Relaxed structures: Zr3Cr8Al

In Zr3Cr8Al, one Zr atom in 9 (next to 12 Cr and 4 Zr) was replaced by Hf or W. All runs used one cell of 36 atoms, in which the atoms and the lattice relaxed.

Zr3Cr8Al (P3m1), relaxed in r2SCAN (our DFT code):
{"group": "P3m1", "cell": {"a": 4.987, "c": 8.018}, "sites": [["Al", "1c", "2/3", "1/3", 0.1192], ["Cr", "1b", "1/3", "2/3", 0.0545], ["Cr", "1b", "1/3", "2/3", 0.5493], ["Cr", "3d", 0.1649, 0.3298, 0.2994], ["Cr", "3d", 0.5026, 0.0051, 0.8117], ["Zr", "1a", 0, 0, 0.0011], ["Zr", "1a", 0, 0, 0.6181], ["Zr", "1c", "2/3", "1/3", 0.4921]]}

Zr3Cr8Al (P3m1), relaxed in PBEsol (our DFT code):
{"group": "P3m1", "cell": {"a": 4.944, "c": 7.975}, "sites": [["Al", "1b", "1/3", "2/3", 0.1195], ["Cr", "1c", "2/3", "1/3", 0.0547], ["Cr", "1c", "2/3", "1/3", 0.5501], ["Cr", "3d", 0.0055, 0.5027, 0.8114], ["Cr", "3d", 0.3291, 0.1645, 0.2996], ["Zr", "1a", 0, 0, 0.0005], ["Zr", "1a", 0, 0, 0.6181], ["Zr", "1b", "1/3", "2/3", 0.4917]]}

Zr3Cr8Al (P3m1), relaxed in r2SCAN-L (VASP):
{"group": "P3m1", "cell": {"a": 4.977, "c": 8.021}, "sites": [["Al", "1c", "2/3", "1/3", 0.1193], ["Cr", "1b", "1/3", "2/3", 0.0543], ["Cr", "1b", "1/3", "2/3", 0.5498], ["Cr", "3d", 0.1648, 0.3295, 0.2994], ["Cr", "3d", 0.5028, 0.0057, 0.8118], ["Zr", "1a", 0, 0, 0.0011], ["Zr", "1a", 0, 0, 0.6182], ["Zr", "1c", "2/3", "1/3", 0.4912]]}

Zr3Cr8Al (P3m1), relaxed in r2SCAN+SOC (our DFT code):
{"group": "P3m1", "cell": {"a": 4.987, "c": 8.017}, "sites": [["Al", "1c", "2/3", "1/3", 0.8808], ["Cr", "1b", "1/3", "2/3", 0.4508], ["Cr", "1b", "1/3", "2/3", 0.9454], ["Cr", "3d", 0.1649, 0.3298, 0.7007], ["Cr", "3d", 0.5026, 0.0051, 0.1883], ["Zr", "1a", 0, 0, 0.3819], ["Zr", "1a", 0, 0, 0.9989], ["Zr", "1c", "2/3", "1/3", 0.5078]]}

Zr3Cr8Al (P3m1), relaxed in HSE06 (our DFT code):
{"group": "P3m1", "cell": {"a": 4.973, "c": 7.926}, "sites": [["Al", "1c", "2/3", "1/3", 0.1194], ["Cr", "1b", "1/3", "2/3", 0.0519], ["Cr", "1b", "1/3", "2/3", 0.5446], ["Cr", "3d", 0.1656, 0.3312, 0.2995], ["Cr", "3d", 0.5024, 0.0048, 0.8121], ["Zr", "1a", 0, 0, 0.0031], ["Zr", "1a", 0, 0, 0.6188], ["Zr", "1c", "2/3", "1/3", 0.4949]]}

Hf substituting for Zr (next to 12 Cr and 4 Zr) in Zr3Cr8Al (P3m1), 1 in 9, relaxed in r2SCAN (our DFT code):
{"group": "P31m", "cell": {"a": 8.632, "c": 8.014}, "sites": [["Al", "3c", 0, 0.3332, 0.8808], ["Cr", "3c", 0, 0.4977, 0.1886], ["Cr", "3c", 0, 0.6668, 0.9456], ["Cr", "3c", 0, 0.6677, 0.4504], ["Cr", "3c", 0, 0.8356, 0.699], ["Cr", "6d", 0.1633, 0.3322, 0.1888], ["Cr", "6d", 0.1684, 0.6668, 0.7007], ["Hf", "1a", 0, 0, 0.3814], ["Zr", "1a", 0, 0, 0.9987], ["Zr", "2b", "1/3", "2/3", 0.3821], ["Zr", "2b", "1/3", "2/3", 0.9994], ["Zr", "3c", 0, 0.3332, 0.5078]]}

Hf substituting for Zr (next to 12 Cr and 4 Zr) in Zr3Cr8Al (P3m1), 1 in 9, relaxed in PBEsol (our DFT code):
{"group": "P31m", "cell": {"a": 8.559, "c": 7.972}, "sites": [["Al", "3c", 0, 0.6668, 0.1195], ["Cr", "3c", 0, 0.1641, 0.3011], ["Cr", "3c", 0, 0.3324, 0.5504], ["Cr", "3c", 0, 0.3332, 0.0545], ["Cr", "3c", 0, 0.5025, 0.811], ["Cr", "6d", 0.1633, 0.8309, 0.8109], ["Cr", "6d", 0.1688, 0.502, 0.2995], ["Hf", "1a", 0, 0, 0.6186], ["Zr", "1a", 0, 0, 0.0008], ["Zr", "2b", "1/3", "2/3", 0], ["Zr", "2b", "1/3", "2/3", 0.6179], ["Zr", "3c", 0, 0.6667, 0.4918]]}

Hf substituting for Zr (next to 12 Cr and 4 Zr) in Zr3Cr8Al (P3m1), 1 in 9, relaxed in r2SCAN-L (VASP):
{"group": "P31m", "cell": {"a": 8.615, "c": 8.016}, "sites": [["Al", "3c", 0, 0.6668, 0.1193], ["Cr", "3c", 0, 0.1643, 0.301], ["Cr", "3c", 0, 0.3323, 0.5501], ["Cr", "3c", 0, 0.3332, 0.0541], ["Cr", "3c", 0, 0.5026, 0.8115], ["Cr", "6d", 0.163, 0.8309, 0.8113], ["Cr", "6d", 0.1685, 0.5018, 0.2993], ["Hf", "1a", 0, 0, 0.6188], ["Zr", "1a", 0, 0, 0.0014], ["Zr", "2b", "1/3", "2/3", 0.0007], ["Zr", "2b", "1/3", "2/3", 0.6181], ["Zr", "3c", 0, 0.6668, 0.4914]]}

Hf substituting for Zr (next to 12 Cr and 4 Zr) in Zr3Cr8Al (P3m1), 1 in 9, relaxed in r2SCAN+SOC (our DFT code):
{"group": "P31m", "cell": {"a": 8.631, "c": 8.013}, "sites": [["Al", "3c", 0, 0.3332, 0.8808], ["Cr", "3c", 0, 0.4977, 0.1886], ["Cr", "3c", 0, 0.6668, 0.9456], ["Cr", "3c", 0, 0.6677, 0.4505], ["Cr", "3c", 0, 0.8356, 0.6991], ["Cr", "6d", 0.1633, 0.3321, 0.1888], ["Cr", "6d", 0.1684, 0.6668, 0.7008], ["Hf", "1a", 0, 0, 0.3814], ["Zr", "1a", 0, 0, 0.9987], ["Zr", "2b", "1/3", "2/3", 0.3821], ["Zr", "2b", "1/3", "2/3", 0.9994], ["Zr", "3c", 0, 0.3332, 0.5076]]}

Hf substituting for Zr (next to 12 Cr and 4 Zr) in Zr3Cr8Al (P3m1), 1 in 9, relaxed in HSE06 (our DFT code):
{"group": "P31m", "cell": {"a": 8.609, "c": 7.925}, "sites": [["Al", "3c", 0, 0.6668, 0.1194], ["Cr", "3c", 0, 0.1653, 0.3008], ["Cr", "3c", 0, 0.3326, 0.5446], ["Cr", "3c", 0, 0.3332, 0.0513], ["Cr", "3c", 0, 0.5021, 0.812], ["Cr", "6d", 0.1636, 0.8313, 0.8119], ["Cr", "6d", 0.1676, 0.5009, 0.2994], ["Hf", "1a", 0, 0, 0.6192], ["Zr", "1a", 0, 0, 0.0036], ["Zr", "2b", "1/3", "2/3", 0.0027], ["Zr", "2b", "1/3", "2/3", 0.6187], ["Zr", "3c", 0, 0.6667, 0.4951]]}

W substituting for Zr (next to 12 Cr and 4 Zr) in Zr3Cr8Al (P3m1), 1 in 9, relaxed in r2SCAN (our DFT code):
{"group": "P31m", "cell": {"a": 8.592, "c": 8.0}, "sites": [["Al", "3c", 0, 0.3331, 0.8811], ["Cr", "3c", 0, 0.4978, 0.1909], ["Cr", "3c", 0, 0.6689, 0.9454], ["Cr", "3c", 0, 0.6704, 0.4492], ["Cr", "3c", 0, 0.8373, 0.6935], ["Cr", "6d", 0.1612, 0.328, 0.1911], ["Cr", "6d", 0.168, 0.6678, 0.7003], ["W", "1a", 0, 0, 0.3812], ["Zr", "1a", 0, 0, 0.9992], ["Zr", "2b", "1/3", "2/3", 0.0013], ["Zr", "2b", "1/3", "2/3", 0.3828], ["Zr", "3c", 0, 0.3318, 0.5067]]}

W substituting for Zr (next to 12 Cr and 4 Zr) in Zr3Cr8Al (P3m1), 1 in 9, relaxed in PBEsol (our DFT code):
{"group": "P31m", "cell": {"a": 8.526, "c": 7.953}, "sites": [["Al", "3c", 0, 0.667, 0.1193], ["Cr", "3c", 0, 0.1627, 0.3061], ["Cr", "3c", 0, 0.3295, 0.5514], ["Cr", "3c", 0, 0.3312, 0.0543], ["Cr", "3c", 0, 0.5024, 0.809], ["Cr", "6d", 0.1615, 0.833, 0.8088], ["Cr", "6d", 0.1684, 0.5008, 0.3001], ["W", "1a", 0, 0, 0.6186], ["Zr", "1a", 0, 0, 0], ["Zr", "2b", "1/3", "2/3", 0.6172], ["Zr", "2b", "1/3", "2/3", 0.9985], ["Zr", "3c", 0, 0.6684, 0.4932]]}

W substituting for Zr (next to 12 Cr and 4 Zr) in Zr3Cr8Al (P3m1), 1 in 9, relaxed in r2SCAN-L (VASP):
{"group": "P31m", "cell": {"a": 8.578, "c": 7.999}, "sites": [["Al", "3c", 0, 0.667, 0.119], ["Cr", "3c", 0, 0.1626, 0.3064], ["Cr", "3c", 0, 0.3297, 0.5511], ["Cr", "3c", 0, 0.3313, 0.0542], ["Cr", "3c", 0, 0.5026, 0.8094], ["Cr", "6d", 0.1612, 0.833, 0.8092], ["Cr", "6d", 0.1681, 0.5006, 0.2996], ["W", "1a", 0, 0, 0.619], ["Zr", "1a", 0, 0, 0.0009], ["Zr", "2b", "1/3", "2/3", 0.6173], ["Zr", "2b", "1/3", "2/3", 0.9989], ["Zr", "3c", 0, 0.6685, 0.4926]]}

W substituting for Zr (next to 12 Cr and 4 Zr) in Zr3Cr8Al (P3m1), 1 in 9, relaxed in r2SCAN+SOC (our DFT code):
{"group": "P31m", "cell": {"a": 8.593, "c": 7.999}, "sites": [["Al", "3c", 0, 0.6669, 0.1189], ["Cr", "3c", 0, 0.1627, 0.3065], ["Cr", "3c", 0, 0.3297, 0.5507], ["Cr", "3c", 0, 0.3311, 0.0545], ["Cr", "3c", 0, 0.5024, 0.8091], ["Cr", "6d", 0.1614, 0.8334, 0.809], ["Cr", "6d", 0.168, 0.5002, 0.2997], ["W", "1a", 0, 0, 0.6189], ["Zr", "1a", 0, 0, 0.001], ["Zr", "2b", "1/3", "2/3", 0.6171], ["Zr", "2b", "1/3", "2/3", 0.9987], ["Zr", "3c", 0, 0.6683, 0.4934]]}

W substituting for Zr (next to 12 Cr and 4 Zr) in Zr3Cr8Al (P3m1), 1 in 9, relaxed in HSE06 (our DFT code):
{"group": "P31m", "cell": {"a": 8.558, "c": 7.93}, "sites": [["Al", "3c", 0, 0.3338, 0.8812], ["Cr", "3c", 0, 0.4982, 0.1917], ["Cr", "3c", 0, 0.6689, 0.9478], ["Cr", "3c", 0, 0.6693, 0.4531], ["Cr", "3c", 0, 0.8368, 0.6916], ["Cr", "6d", 0.1609, 0.3269, 0.1905], ["Cr", "6d", 0.167, 0.6677, 0.7005], ["W", "1a", 0, 0, 0.3797], ["Zr", "1a", 0, 0, 0.9948], ["Zr", "2b", "1/3", "2/3", 0.0009], ["Zr", "2b", "1/3", "2/3", 0.3828], ["Zr", "3c", 0, 0.3323, 0.5046]]}
